Relaxed structures: amorphous SiO2/HfO2 with an oxide layer of 50% La and 50% Yb

Each slab has the added oxide between SiO2 below and HfO2 above. Learned potentials melted, quenched and relaxed it. DFT then relaxed only its middle, for up to 12 steps.

A slab (Hf24La4O108Si24Yb4), relaxed in r2SCAN:
164
Lattice="10.5 0 0 0 10.5 0 0 0 29" pbc="T T F"
O 3.771 7.743 5.059
O 9.585 5.311 5.162
O 9.933 0.17 5.337
O 9.465 2.635 5.285
O 1.26 6.575 5.336
O 5.697 9.625 5.339
O 1.648 9.165 5.436
O 7.476 1.032 5.699
O 9.752 8.157 5.715
O 6.062 6.858 5.83
Si 2.315 7.725 5.755
Si 5.131 8.196 5.846
Si 10.224 6.617 5.9
O 4.958 1.707 6.036
Si 9.016 1.282 6.053
Si 9.757 3.975 6.09
Si 0.182 9.459 6.052
Si 6.038 0.501 6.162
O 5.662 4.224 6.404
O 0.708 3.971 6.807
Si 4.71 3.021 6.974
O 3.136 3.356 7.002
Si 5.891 5.716 7.004
O 8.655 4.036 7.279
O 2.402 7.455 7.365
O 4.741 8.423 7.416
O 9.818 6.382 7.472
O 0.458 9.829 7.628
O 6.136 0.165 7.722
O 9.345 1.273 7.674
Si 1.774 3.389 7.872
O 4.539 5.926 7.895
O 7.151 5.95 7.993
Si 8.667 5.42 8.113
Si 3.788 7.325 8.172
O 1.317 1.88 8.303
Si 0.189 0.711 8.462
O 5.104 2.772 8.518
O 1.995 4.459 9.071
Si 6.523 0.264 9.286
O 7.765 9.771 9.566
O 9.101 5.363 9.675
O 3.336 7 9.702
O 6.999 1.758 9.762
O 10.282 0.165 9.911
O 9.535 7.969 9.932
Si 5.799 2.857 10.038
Si 2.346 5.692 10.064
O 5.206 10.307 10.164
Si 9.175 9.504 10.29
O 5.972 4.363 10.522
O 0.972 6.41 10.483
Si 9.836 6.509 10.573
O 5.044 2.075 11.33
O 3.03 5.101 11.384
Si 4.563 0.446 11.554
Yb 5.061 5.842 11.839
O 3.04 0.754 11.882
O 9.121 9.582 11.868
O 9.594 6.316 12.14
O 3.752 7.62 12.701
La 2.992 3.025 12.774
O 5.196 9.962 12.773
O 6.287 7.414 12.907
La 1.543 6.857 13.153
Si 5.039 8.399 13.351
Si 9.459 9.782 13.406
O 4.846 4.686 13.452
O 0.56 10.115 13.717
O 8.531 0.436 13.975
O 1.688 4.842 13.951
La 8.239 6.18 14.1
O 9.365 8.312 14.117
O 1.326 2.087 14.436
O 4.257 2.493 14.713
Si 1.337 0.532 14.82
O 2.953 0.109 15.022
O 4.848 8.373 15.013
O 9.385 4.262 15.356
O 1.544 7.784 15.355
Yb 7.262 0.851 15.492
Yb 5.067 4.484 15.518
O 6.907 3.172 15.616
O 6.435 6.118 15.625
Si 3.85 1.318 15.711
La 1.245 3.981 16.003
Yb 10.162 8.587 16.127
O 7.619 9.395 16.219
O 0.689 0.118 16.307
Si 8.339 3.485 16.312
O 3.444 5.814 16.291
O 8.883 6.853 16.327
Hf 3.33 7.766 16.291
O 5.19 0.784 16.502
O 8.876 1.915 16.588
Hf 6.652 7.752 16.697
O 2.813 1.96 16.799
O 8.226 4.336 17.725
O 4.879 7.993 17.721
O 2.586 9.113 17.812
Hf 1.988 0.578 17.995
O 4.731 3.255 18.021
O 0.559 5.065 18.127
O 0.142 7.767 18.056
O 0.573 2.339 18.194
Hf 9.332 6.226 18.259
O 7.527 7.298 18.441
Hf 9.309 1.255 18.53
Hf 5.441 1.381 18.538
O 7.379 1.978 18.633
O 8.745 9.929 18.837
O 3.659 0.487 19.174
O 6.009 10.047 19.219
O 0.618 0.104 19.352
Hf 4.192 8.918 19.46
Hf 0.475 3.772 19.65
Hf 7.553 3.831 19.723
Hf 4.365 4.019 19.789
O 6.029 5.053 19.788
Hf 0.592 8.68 19.752
Hf 7.474 8.74 19.824
O 9.196 5.007 19.942
O 2.389 3.396 20.061
O 9.366 2.446 20.203
O 2.407 7.959 20.234
O 5.616 2.505 20.304
O 9.353 7.747 20.302
O 5.691 7.84 20.346
O 0.57 3.751 21.898
O 4.076 3.75 21.892
O 7.574 3.752 21.895
O 0.575 9.002 21.908
O 4.077 9.003 21.908
O 7.579 9.005 21.909
O 0.575 1.224 22.095
O 4.075 1.223 22.095
O 7.575 1.224 22.102
O 0.577 6.476 22.096
O 4.076 6.477 22.091
O 7.576 6.479 22.096
Hf 2.325 2.341 22.378
Hf 5.825 2.339 22.38
Hf 9.324 2.342 22.384
Hf 2.327 7.593 22.389
Hf 5.826 7.594 22.388
Hf 9.326 7.595 22.39
Hf 0.575 5.005 23.482
Hf 4.075 5.003 23.477
Hf 7.574 5.003 23.48
Hf 0.575 10.258 23.491
Hf 4.074 10.258 23.491
Hf 7.575 10.256 23.495
O 2.326 3.712 23.847
O 5.824 3.71 23.849
O 2.325 0.908 23.913
O 5.822 0.905 23.916
O 9.326 0.907 23.916
O 9.322 3.711 23.855
O 2.327 6.152 23.91
O 5.823 6.151 23.909
O 9.325 6.152 23.91
O 2.325 8.964 23.862
O 5.827 8.962 23.864
O 9.328 8.964 23.865

A slab (Hf24La4O108Si24Yb4), relaxed in r2SCAN:
164
Lattice="10.5 0 0 0 10.5 0 0 0 29" pbc="T T F"
O 0.125 0.099 5.057
O 0.422 7.996 5.114
O 2.744 9.601 5.264
O 8.546 9.056 5.361
O 8.246 1.367 5.481
Si 1.164 9.407 5.522
O 8.871 6.288 5.624
O 7.656 3.997 5.665
Si 9.131 0.048 5.763
Si 9.46 7.758 5.844
O 4.395 0.877 6.213
O 6.388 6.367 6.201
O 4.925 8.612 6.279
Si 7.702 5.45 6.4
Si 3.871 9.848 6.449
Si 7.792 2.586 6.471
O 3.899 6.18 6.921
O 3.931 3.467 7.025
Si 5.206 7.167 6.962
O 6.352 2.299 7.125
O 1.158 9.436 7.134
Si 4.771 2.083 7.257
O 9.299 10.493 7.393
O 9.624 7.905 7.48
O 8.867 2.793 7.682
Si 3.706 4.853 7.857
Si 10.282 9.322 7.94
O 7.91 5.144 8.005
O 3.472 9.816 8.036
O 5.641 7.363 8.526
O 2.251 5.004 8.555
O 4.45 1.598 8.77
Si 8.786 3.986 8.793
O 10.272 4.503 8.987
O 4.773 4.967 9.068
Si 3.892 0.194 9.359
O 10.406 9.366 9.533
Si 1.198 4.629 9.66
Si 5.022 6.449 9.751
O 1.694 3.195 10.204
O 8.23 3.374 10.166
O 2.627 0.624 10.335
O 8.916 6.735 10.32
O 4.853 9.847 10.335
O 3.675 7.083 10.364
O 0.98 5.766 10.831
Yb 8.933 8.773 10.905
O 6.022 6.082 10.983
Si 1.842 1.854 11.052
Si 9.936 6.152 11.383
O 0.412 1.268 11.452
O 6.962 8.836 11.724
Si 8.345 3.558 11.764
La 2.374 8.09 11.803
Si 5.56 9.645 11.849
O 9.366 4.78 12.097
O 6.83 3.838 12.261
Si 5.905 5.164 12.285
O 10.2 7.476 12.327
O 2.652 2.416 12.4
O 5.806 0.605 12.469
O 4.371 4.62 12.511
O 8.749 2.232 12.597
O 4.448 8.774 12.74
O 9.274 10.146 12.731
Si 9.963 1.106 12.785
Si 3.116 3.827 13.163
O 1.99 4.959 13.452
O 6.558 6.063 13.521
O 1.868 9.804 13.772
O 0.363 1.555 14.034
La 8.367 8.273 14.177
O 1.777 7.337 14.337
La 6.334 1.479 14.434
O 3.353 3.114 14.597
Hf 2.317 1.244 14.66
Si 1.355 5.77 14.761
O 5.842 3.922 14.931
Si 1.236 8.819 14.917
O 4.171 0.544 15.003
Si 6.316 5.457 15.047
O 10.314 5.451 14.951
O 6.697 9.394 15.176
La 4.537 8.765 15.259
O 10.198 8.804 15.265
O 4.996 6.243 15.588
O 7.912 2.401 16.017
O 7.6 5.668 16.015
Yb 9.245 4.017 16.146
O 2.182 5.479 16.139
Yb 4.087 4.385 16.206
O 2.138 9.216 16.224
O 1.686 1.838 16.371
O 0.446 4.028 17.849
O 5.674 4.178 17.792
O 5.688 0.291 17.87
Yb 7.072 2.163 18.042
O 0.62 7.37 18.024
O 3.146 7.363 18.046
O 5.827 7.544 17.961
O 8.306 0.308 18.051
O 3.08 3.933 18.07
O 8.326 4.125 18.078
O 8.313 7.521 18.076
O 2.776 0.426 18.29
Hf 1.851 2.287 18.26
Hf 1.732 5.71 18.312
Hf 7.026 5.822 18.284
Hf 1.918 9.003 18.255
Hf 6.969 9.231 18.392
O 0.233 2.027 19.384
O 0.257 9.427 19.353
Hf 4.412 0.48 19.519
Hf 9.68 7.471 19.509
Hf 9.467 0.459 19.622
O 5.504 2.22 19.614
Hf 4.499 3.959 19.584
Hf 9.652 3.958 19.561
Hf 4.471 7.448 19.576
O 0.293 5.666 19.792
O 5.61 5.727 19.781
O 5.566 9.234 19.857
O 8.296 2.244 20.001
O 3.026 2.287 20.024
O 3.027 5.683 19.979
O 8.286 5.751 19.984
O 3.038 9.078 19.999
O 8.269 9.183 20.057
O 4.183 0.457 21.661
O 9.435 0.458 21.672
O 4.183 3.964 21.666
O 9.435 3.961 21.674
O 4.183 7.456 21.663
O 9.436 7.455 21.672
O 1.656 0.457 21.859
O 6.908 0.458 21.862
O 1.654 3.961 21.853
O 6.909 3.959 21.863
O 1.653 7.454 21.859
O 6.907 7.458 21.865
Hf 2.772 2.209 22.14
Hf 2.774 5.708 22.145
Hf 2.771 9.206 22.142
Hf 8.025 2.208 22.153
Hf 8.025 5.71 22.157
Hf 8.023 9.208 22.155
Hf 5.434 0.457 23.247
Hf 0.191 0.456 23.253
Hf 0.191 3.957 23.254
Hf 5.437 3.958 23.25
Hf 0.189 7.455 23.257
Hf 5.433 7.457 23.251
O 4.141 2.209 23.615
O 9.395 2.208 23.627
O 4.139 5.717 23.624
O 9.393 5.714 23.633
O 4.14 9.209 23.616
O 9.396 9.209 23.626
O 1.338 2.21 23.67
O 6.582 2.208 23.674
O 1.337 5.703 23.677
O 6.581 5.706 23.678
O 1.339 9.205 23.676
O 6.582 9.208 23.678

A slab (Hf24La4O108Si24Yb4), relaxed in r2SCAN:
164
Lattice="10.5 0 0 0 10.5 0 0 0 29" pbc="T T F"
O 7.008 1.477 5.251
O 7.602 4.289 5.284
O 7.91 9.407 5.336
O 3.692 1.853 5.451
O 8.846 6.849 5.509
O 3.615 4.779 5.551
O 2.352 7.379 5.627
O 5.194 10.15 5.655
O 0.074 8.82 5.859
Si 6.789 10.482 5.895
Si 7.038 2.917 6.021
O 2.514 9.981 5.953
Si 9.007 8.393 6.062
Si 3.836 0.393 6.205
Si 3.943 3.288 6.206
Si 7.943 5.652 6.156
Si 1.629 8.667 6.347
Si 2.973 6.073 6.374
O 6.534 6.389 6.468
O 5.534 3.272 6.561
O 1.665 5.462 7.125
O 8.116 2.613 7.187
O 2.869 3.189 7.435
O 4.109 6.675 7.38
O 8.678 5.124 7.52
O 6.96 10.434 7.516
O 0.127 3.354 7.739
O 8.649 8.45 7.66
O 3.984 0.674 7.81
Si 5.672 6.67 7.8
Si 1.584 4.051 7.903
Si 9.042 3.619 8.035
O 1.655 8.47 7.973
Si 7.398 9.168 8.436
O 6.181 8.06 8.495
O 5.913 5.393 8.768
Si 3.912 0.334 9.366
O 1.641 4.184 9.55
Si 1.71 8.982 9.518
O 8.812 3.611 9.634
O 2.314 0.024 9.662
O 7.782 9.557 9.905
O 4.671 9.518 9.953
O 4.672 1.505 10.184
O 0.264 9.058 10.216
Si 5.295 5.5 10.267
O 3.852 4.888 10.419
O 2.701 8.018 10.381
O 5.21 7.042 10.735
O 8.164 1.443 10.775
Si 4.213 8.293 10.929
Si 9.004 2.796 11.021
Si 2.362 4.548 10.966
O 6.333 4.756 11.24
O 8.968 7.283 11.236
Si 7.822 10.454 11.228
O 10.477 2.519 11.491
Si 9.94 8.499 11.513
Si 5.046 1.058 11.742
O 1.639 5.83 11.664
O 6.333 0.029 11.866
O 9.054 9.799 12.099
O 2.61 3.494 12.194
O 8.162 3.518 12.278
O 3.653 0.627 12.364
O 5.566 2.422 12.445
Si 6.538 3.668 12.424
La 1.595 1.421 12.548
O 4.269 8.596 12.514
O 0.559 8.057 12.643
La 8.104 6.19 12.982
Si 1.007 6.49 13.018
O 10.234 5.696 13.559
O 6.153 4.467 13.774
O 6.539 7.856 13.782
Si 5.154 8.74 13.882
O 2.159 6.556 14.204
O 5.427 10.265 14.429
La 3.659 4.024 14.531
O 2.265 2.183 14.736
O 4.361 7.941 15.075
O 1.192 9.706 15.076
O 7.614 2.12 15.194
O 8.058 5.843 15.495
Hf 2.271 8.077 15.627
Hf 6.577 0.61 15.834
Yb 6.88 3.992 15.79
Yb 6.638 7.359 15.917
O 7.507 9.357 15.929
Hf 2.087 0.725 16.04
O 5.069 5.511 16.04
O 5.042 2.703 16.14
O 3.304 9.706 16.465
O 0.574 7.451 16.617
La 9.611 9.397 16.981
Yb 9.678 5.826 17.12
O 0.506 0.882 17.248
O 0.397 4.091 17.493
O 5.492 0.487 17.637
O 8.122 0.814 17.587
O 8.147 4.07 17.583
O 3.059 4.173 17.589
O 2.982 7.536 17.626
O 8.317 7.477 17.629
O 2.961 1.175 17.841
Hf 4.224 5.842 17.811
Yb 9.61 2.425 17.883
O 5.588 7.489 17.979
Hf 4.439 2.566 18.119
Hf 4.414 9.265 18.129
O 5.484 4.539 18.559
O 0.72 9.38 19.017
Hf 1.62 4.191 19.132
O 0.534 6.031 19.159
Hf 7.048 0.597 19.253
Hf 1.644 0.718 19.28
Hf 1.666 7.615 19.267
Hf 7.272 7.805 19.296
O 5.955 2.303 19.392
Hf 7.214 4.042 19.356
O 0.611 2.402 19.464
O 5.924 9.403 19.515
O 3.126 5.956 19.683
O 8.425 9.428 19.698
O 3.174 9.458 19.668
O 8.426 2.4 19.75
O 3.154 2.603 19.774
O 8.021 5.909 19.763
O 1.961 0.694 21.377
O 7.21 0.676 21.376
O 1.961 4.188 21.37
O 7.211 4.177 21.371
O 1.96 7.696 21.373
O 7.211 7.68 21.374
O 4.49 0.685 21.569
O 9.74 0.687 21.572
O 4.49 4.185 21.566
O 9.74 4.184 21.572
O 4.49 7.688 21.568
O 9.738 7.689 21.573
Hf 3.375 2.435 21.855
Hf 8.626 2.434 21.858
Hf 3.378 5.936 21.852
Hf 8.628 5.934 21.857
Hf 3.373 9.437 21.859
Hf 8.624 9.437 21.861
Hf 0.711 0.69 22.963
Hf 5.96 0.68 22.96
Hf 0.716 4.187 22.958
Hf 5.963 4.179 22.956
Hf 0.713 7.69 22.96
Hf 5.961 7.68 22.959
O 2.008 2.443 23.332
O 7.255 2.428 23.329
O 2.011 5.94 23.324
O 7.26 5.924 23.329
O 2.006 9.441 23.334
O 7.255 9.425 23.335
O 4.814 2.433 23.383
O 10.065 2.439 23.388
O 4.817 5.933 23.38
O 10.07 5.939 23.383
O 4.813 9.433 23.387
O 10.063 9.442 23.389

A slab (Hf24La4O108Si24Yb4), relaxed in r2SCAN:
164
Lattice="10.5 0 0 0 10.5 0 0 0 29" pbc="T T F"
O 0.666 5.363 5.005
O 9.705 2.914 5.087
O 4.953 0.424 5.446
O 2.442 7.147 5.375
O 10.183 0.298 5.514
O 7.594 1.298 5.525
O 0.193 8.203 5.612
O 2.316 9.972 5.612
Si 10.303 4.247 5.821
Si 0.956 6.766 5.829
Si 9.18 1.547 5.864
O 4.221 5.457 5.853
O 5.508 2.968 5.981
Si 6.073 1.426 6.128
O 6.653 5.391 6.119
O 4.506 8.368 6.074
Si 0.749 9.684 6.077
Si 3.874 9.891 6.149
O 9.153 5.271 6.279
Si 3.725 6.947 6.311
Si 5.353 4.503 6.498
O 0.578 3.699 7.142
Si 7.882 5.614 7.124
O 0.909 6.389 7.428
O 9.308 1.839 7.462
O 6.154 0.969 7.694
O 0.769 9.697 7.711
O 3.804 10.355 7.713
O 7.91 7.113 7.775
O 3.369 6.848 7.907
O 5.13 4.514 8.119
Si 10.492 2.656 8.238
O 7.689 4.542 8.345
O 1.204 1.643 8.615
Si 2.011 6.292 8.613
Si 4.909 0.551 8.662
O 4.148 2.196 8.885
Si 0.996 0.07 9.066
O 2.695 4.695 9.107
Si 4.031 3.741 9.269
Si 6.365 4.92 9.333
Si 7.798 7.513 9.376
O 9.739 2.887 9.67
O 7.22 8.981 9.722
O 1.523 7.096 9.845
O 6.658 6.39 9.867
O 2.055 9.736 9.949
O 10.18 0.235 9.979
O 9.209 7.337 10.109
O 4.919 10.488 10.126
O 5.265 4.236 10.34
O 7.882 0.938 10.547
Si 9.394 1.529 10.579
Si 1.95 8.353 10.84
Si 7.531 9.914 11.073
O 3.286 7.926 11.549
Si 9.6 7.812 11.675
Si 4.967 0.453 11.774
O 5.185 2.033 11.759
O 0.628 8.377 11.774
O 8.687 9.161 11.906
O 9.828 1.872 12.066
O 6.334 10.08 12.129
O 9.27 6.622 12.633
O 3.901 10.476 12.86
O 3.156 4.191 13.162
Yb 5.11 3.378 13.362
Si 9.747 2.517 13.545
La 3.413 6.849 13.52
O 8.575 3.601 13.725
O 0.786 3.08 13.827
O 5.512 5.369 14.082
Si 1.937 4.212 14.225
O 1.258 5.666 14.181
Yb 9.443 5.593 14.471
O 9.578 1.4 14.712
O 5.651 2.017 14.814
O 5.249 7.81 14.861
O 2.531 8.235 15.104
La 4.608 10.142 15.071
Si 6.003 6.413 15.24
O 7.6 6.673 15.227
O 9.985 7.375 15.478
O 2.495 3.783 15.703
La 7.61 2.114 15.88
Yb 8.331 8.633 15.931
La 1.084 1.82 16.087
O 9.797 4.264 16.22
O 6.795 10.204 16.239
Hf 1.057 8.059 16.308
O 2.785 0.259 16.379
O 10.215 9.721 16.488
O 5.584 5.842 16.73
O 1.139 6.273 17.597
O 7.87 3.443 17.928
Yb 2.916 4.723 17.861
O 1.171 3.482 18.029
O 4.725 8.947 18.039
O 4.824 0.948 18.052
O 8.32 0.866 18.052
O 4.803 3.74 18.113
Hf 10.02 4.896 18.057
O 8.282 5.989 18.116
O 8.211 8.743 18.076
O 1.135 0.85 18.238
O 1.407 8.834 18.193
Hf 6.507 4.919 18.315
Hf 3.064 10.325 18.341
Hf 6.469 10.241 18.354
Hf 9.955 10.191 18.511
O 3.191 6.462 19.243
Hf 8.225 2.316 19.62
Hf 4.749 2.38 19.595
O 6.326 6.478 19.6
Hf 1.386 7.415 19.592
Hf 8.302 7.417 19.599
Hf 4.732 7.729 19.635
Hf 1.218 2.329 19.681
O 10.139 6.432 19.692
O 3.018 1.226 19.794
O 6.513 1.212 19.814
O 9.895 3.735 19.909
O 9.934 1.189 19.958
O 2.921 3.717 20.012
O 9.943 8.901 20.05
O 6.484 8.99 20.036
O 6.499 3.755 20.091
O 3.025 8.947 20.09
O 1.223 2.573 21.711
O 4.726 2.57 21.706
O 8.225 2.574 21.706
O 1.232 7.823 21.693
O 4.726 7.821 21.704
O 8.225 7.824 21.697
O 1.232 5.098 21.895
O 4.729 5.098 21.896
O 8.229 5.101 21.894
O 4.731 10.349 21.903
O 1.23 10.353 21.89
O 8.228 10.351 21.897
Hf 2.98 3.982 22.19
Hf 6.479 3.984 22.185
Hf 9.978 3.986 22.191
Hf 2.978 9.235 22.182
Hf 6.479 9.236 22.187
Hf 9.979 9.238 22.176
Hf 1.228 1.318 23.291
Hf 4.73 1.321 23.292
Hf 8.229 1.322 23.29
Hf 1.232 6.575 23.279
Hf 4.73 6.569 23.287
Hf 8.23 6.574 23.282
O 9.98 7.869 23.647
O 2.975 0.172 23.71
O 6.482 0.172 23.718
O 9.981 0.174 23.707
O 2.978 2.615 23.666
O 6.477 2.615 23.661
O 9.972 2.618 23.668
O 2.981 5.424 23.711
O 6.48 5.422 23.71
O 9.981 5.429 23.709
O 2.973 7.867 23.657
O 6.482 7.864 23.659

A slab (Hf24La4O108Si24Yb4), relaxed in r2SCAN:
164
Lattice="10.5 0 0 0 10.5 0 0 0 30" pbc="T T F"
O 9.567 7.525 5.398
O 6.724 8.22 5.377
O 1.742 6.793 5.854
O 4.538 7.1 5.898
Si 8.147 7.855 6.166
Si 5.357 8.448 6.315
Si 0.199 6.823 6.376
O 7.968 3.675 6.547
O 10.166 5.298 6.626
Si 3.17 6.574 6.626
O 4.016 9.436 6.657
O 6.979 1.038 6.839
O 5.403 3.307 6.827
O 3.407 5.007 6.878
O 8.493 9.266 6.948
O 7.877 6.436 7.011
Si 6.842 2.643 7.175
Si 8.683 5.002 7.232
O 6.141 8.973 7.672
Si 7.304 10.127 7.66
Si 4.506 4.257 7.793
O 0.11 7.643 7.778
O 3.148 7.397 8.031
Si 3.329 9.028 8.105
O 1.824 9.548 8.355
O 5.345 5.358 8.707
O 6.963 2.756 8.785
O 3.683 3.305 8.805
O 8.854 4.557 8.805
Si 0.592 8.653 8.942
O 7.638 0.006 9.186
O 9.391 1.949 9.432
O 4.172 9.455 9.421
O 10.077 9.801 9.425
Si 8.345 3.252 9.632
Si 9.018 0.412 9.859
Si 3.007 3.666 10.255
Si 5.004 5.746 10.264
O 1.115 7.889 10.271
O 1.437 3.512 10.5
O 3.499 5.224 10.519
O 5.146 7.322 10.573
Si 4.583 8.806 10.826
O 8.587 3.51 11.19
O 6.041 5.05 11.312
O 8.536 0.199 11.402
O 3.787 2.732 11.365
O 5.751 9.737 11.472
Si 1.712 8.022 11.761
O 3.232 8.704 11.789
Yb 0.053 3.007 11.978
Si 7.245 9.922 12.09
O 1.693 6.575 12.426
O 7.772 8.426 12.427
O 0.757 9.027 12.653
Si 3.154 2.737 12.859
Si 6.381 4.986 12.883
O 1.8 1.812 12.959
O 2.742 4.269 13.196
O 7.775 5.888 13.229
O 7.086 0.353 13.405
O 0.199 4.63 13.495
O 6.812 3.581 13.551
Si 1.658 5.408 13.568
O 9.224 2.182 13.746
Si 7.934 7.464 13.728
O 5.215 5.472 13.9
O 4.179 2.182 13.983
Si 10.485 8.897 14.09
Si 8.369 0.907 14.225
O 9.52 7.576 14.191
O 9.465 10.169 14.368
Yb 8.688 4.13 14.471
La 2.716 0.329 14.692
O 2.104 6.12 14.94
O 6.885 7.771 14.876
O 1.087 9.011 15.245
Yb 5.349 3.597 15.296
La 4.814 7.068 15.577
O 7.768 1.124 15.731
O 4.702 10.172 15.742
O 1.128 1.31 16.107
O 7.487 4.106 16.147
O 3.204 2.939 16.457
O 4.609 5.076 16.707
Hf 6.104 0.421 16.78
Si 1.674 2.62 16.869
O 0.622 3.873 16.907
La 1.479 6.779 17.042
La 9.773 10.481 17
O 5.652 2.337 17.286
O 3.54 8.099 17.328
O 7.444 9.544 17.404
O 0.205 8.548 17.821
Yb 7.478 3.421 18.178
Hf 4.051 3.757 18.238
O 9.355 1.986 18.427
O 1.853 2.35 18.5
O 5.47 10.441 18.784
O 2.502 4.848 18.891
O 0.35 5.993 18.927
Hf 0.326 3.84 18.997
O 5.73 4.601 19.039
Hf 3.812 9.067 19.009
O 2.122 10.29 19.01
O 8.956 4.476 19.183
Hf 7.222 9.051 19.319
O 9.18 9.954 19.387
O 7.9 7.266 19.624
O 5.399 7.908 19.676
Hf 0.585 8.922 19.72
O 2.436 7.849 19.777
O 4.013 2.335 19.97
O 7.262 2.106 20.067
Hf 9.153 1.24 20.363
Hf 2.155 1.269 20.373
Hf 5.746 6.03 20.445
Hf 5.559 1.159 20.541
O 0.376 2.354 20.512
Hf 1.976 6.07 20.506
Hf 9.225 6.056 20.456
O 0.188 7.463 20.934
O 3.879 10.372 20.948
O 0.44 4.822 21.032
O 3.906 5.406 21.003
O 7.169 10.21 20.973
O 0.498 10.452 21.029
O 7.404 5.175 21.097
O 2.123 1.029 22.625
O 5.635 1.03 22.622
O 9.128 1.036 22.622
O 2.132 6.278 22.617
O 5.627 6.281 22.619
O 9.127 6.283 22.617
O 2.129 3.749 22.813
O 5.628 3.751 22.809
O 9.128 3.756 22.817
O 2.126 9.001 22.814
O 5.627 9.003 22.819
O 9.127 9.006 22.813
Hf 0.379 4.868 23.1
Hf 3.878 4.867 23.1
Hf 7.377 4.87 23.1
Hf 0.377 10.121 23.106
Hf 3.877 10.115 23.105
Hf 7.377 10.121 23.107
Hf 2.127 2.282 24.208
Hf 5.629 2.284 24.204
Hf 9.128 2.283 24.209
Hf 2.126 7.529 24.203
Hf 5.626 7.53 24.206
Hf 9.126 7.533 24.202
O 0.375 0.988 24.583
O 3.88 0.987 24.574
O 7.382 0.989 24.582
O 0.379 3.431 24.631
O 3.878 3.428 24.63
O 7.375 3.432 24.629
O 0.38 6.237 24.571
O 3.878 6.234 24.575
O 7.376 6.238 24.574
O 0.375 8.678 24.63
O 3.874 8.677 24.633
O 7.377 8.679 24.632

A slab (Hf24La4O108Si24Yb4), relaxed in r2SCAN:
164
Lattice="10.5 0 0 0 10.5 0 0 0 29" pbc="T T F"
O 8.241 4.316 5.181
O 5.349 4.508 5.314
O 0.232 5.026 5.3
O 10.277 2.437 5.703
O 2.716 5.594 5.714
O 0.695 7.567 5.771
Si 9.689 3.949 5.887
O 0.072 10.287 5.949
Si 6.854 4.629 5.996
O 8.18 1.117 6.143
Si 1.188 6.043 6.118
O 2.595 9.152 6.13
Si 3.985 4.705 6.239
O 5.634 1.477 6.363
Si 0.996 9.025 6.437
Si 9.772 1.103 6.501
O 3.477 3.138 6.478
O 6.851 6.189 6.505
O 5.046 8.304 6.942
Si 7.044 1.832 7.058
O 6.988 3.467 7.147
Si 4.295 1.884 7.175
Si 3.743 9.258 7.279
Si 5.669 6.847 7.445
O 3.729 0.395 7.492
O 9.613 4.097 7.514
O 4.532 5.652 7.49
O 0.929 5.877 7.729
O 0.747 9.041 8.048
O 9.845 1.242 8.152
O 7.288 1.22 8.554
O 4.702 2.615 8.559
Si 10.188 5.199 8.552
O 3.22 8.6 8.672
O 8.946 6.193 8.837
O 6.398 7.083 8.87
Si 8.735 1.272 9.332
Si 1.717 8.522 9.259
O 3.041 4.562 9.591
Si 7.675 6.622 9.771
O 1.619 7.021 9.848
Si 4.072 3.319 9.898
O 0.428 4.748 9.931
O 9.181 2.587 10.211
Si 1.858 5.466 10.283
O 8.666 0.046 10.371
O 1.481 9.578 10.454
O 8.128 7.823 10.744
O 5.351 3.765 10.78
O 3.286 2.289 10.854
O 7.258 5.478 10.882
O 4.781 6.205 11.527
Si 5.878 5.018 11.651
Si 9.344 2.711 11.829
O 2.25 5.608 11.872
O 3.159 8.168 11.867
Si 2.203 9.479 11.895
Si 8.506 0.101 11.999
O 3.379 0.085 12.126
Si 3.435 6.642 12.331
Si 3.238 1.699 12.367
O 7.885 3.147 12.367
Si 8.218 7.854 12.37
O 7 0.429 12.482
O 9.601 1.234 12.466
O 10.273 3.772 12.635
O 9.002 9.236 12.666
O 1.111 9.503 13.045
O 1.845 2.045 13.05
O 9.139 6.751 13.108
O 6.136 4.669 13.229
O 6.834 7.873 13.205
O 4.403 2.119 13.403
Yb 8.487 4.869 13.547
Yb 6.463 2.118 13.575
O 3.732 6.817 13.886
La 5.022 9.115 13.946
Hf 0.937 3.203 14.372
Hf 0.916 10.141 14.874
O 2.964 10.162 14.931
O 6.022 0.556 15.214
O 9.164 10.345 15.179
O 2.226 4.259 15.32
O 9.913 4.326 15.251
O 7.692 2.599 15.424
La 5.026 5.695 15.38
O 7.596 5.549 15.473
La 8.708 7.906 15.529
O 0.889 1.59 15.62
O 0.538 8.484 15.842
O 5.674 7.879 15.893
La 3.819 1.231 16.173
Hf 7.743 0.6 16.275
Hf 8.351 4.065 16.505
O 5.242 4.086 17.076
O 7.493 9.309 17.116
Yb 1.361 4.65 17.287
O 2.503 2.754 17.574
O 1.885 6.683 17.646
O 9.604 6.937 17.568
O 2.07 10.164 17.61
O 9.977 3.298 17.729
O 4.727 9.977 17.758
O 9.998 10.063 17.834
O 4.619 6.396 17.878
Hf 5.833 8.284 17.948
Hf 0.784 8.398 17.913
Yb 0.777 1.338 18.017
O 7.902 1.29 18.238
Si 5.796 5.011 18.326
O 6.908 6.287 18.323
O 7.315 3.963 18.382
Hf 8.618 10.074 19.234
O 2.356 4.751 19.289
Hf 3.16 6.644 19.275
Hf 8.643 6.757 19.315
Hf 3.378 10.11 19.29
Hf 3.386 2.923 19.387
Hf 8.772 3.034 19.364
O 7.388 8.478 19.441
O 2.144 8.41 19.474
O 2.163 1.326 19.655
O 4.991 4.65 19.729
O 4.649 8.287 19.736
O 9.955 8.335 19.739
O 9.865 1.344 19.82
O 4.689 1.39 19.757
O 9.565 4.904 19.795
O 3.51 3.093 21.42
O 8.759 3.087 21.421
O 3.508 6.588 21.42
O 8.758 6.59 21.42
O 3.508 10.087 21.419
O 8.758 10.089 21.421
O 0.789 3.088 21.616
O 6.037 3.088 21.618
O 0.787 6.584 21.617
O 6.037 6.59 21.616
O 0.785 10.087 21.617
O 6.038 10.089 21.617
Hf 4.926 1.338 21.901
Hf 10.174 1.338 21.903
Hf 4.923 4.839 21.904
Hf 10.174 4.836 21.904
Hf 4.923 8.339 21.902
Hf 10.173 8.335 21.903
Hf 2.261 3.087 23.007
Hf 7.511 3.088 23.007
Hf 2.261 6.585 23.007
Hf 7.51 6.588 23.006
Hf 2.26 10.086 23.004
Hf 7.512 10.088 23.008
O 1.116 1.338 23.43
O 3.558 1.339 23.372
O 6.366 1.338 23.432
O 8.808 1.341 23.378
O 1.114 4.836 23.433
O 3.557 4.841 23.379
O 6.364 4.84 23.431
O 8.805 4.839 23.375
O 1.117 8.336 23.427
O 3.558 8.338 23.377
O 6.366 8.341 23.43
O 8.809 8.338 23.379
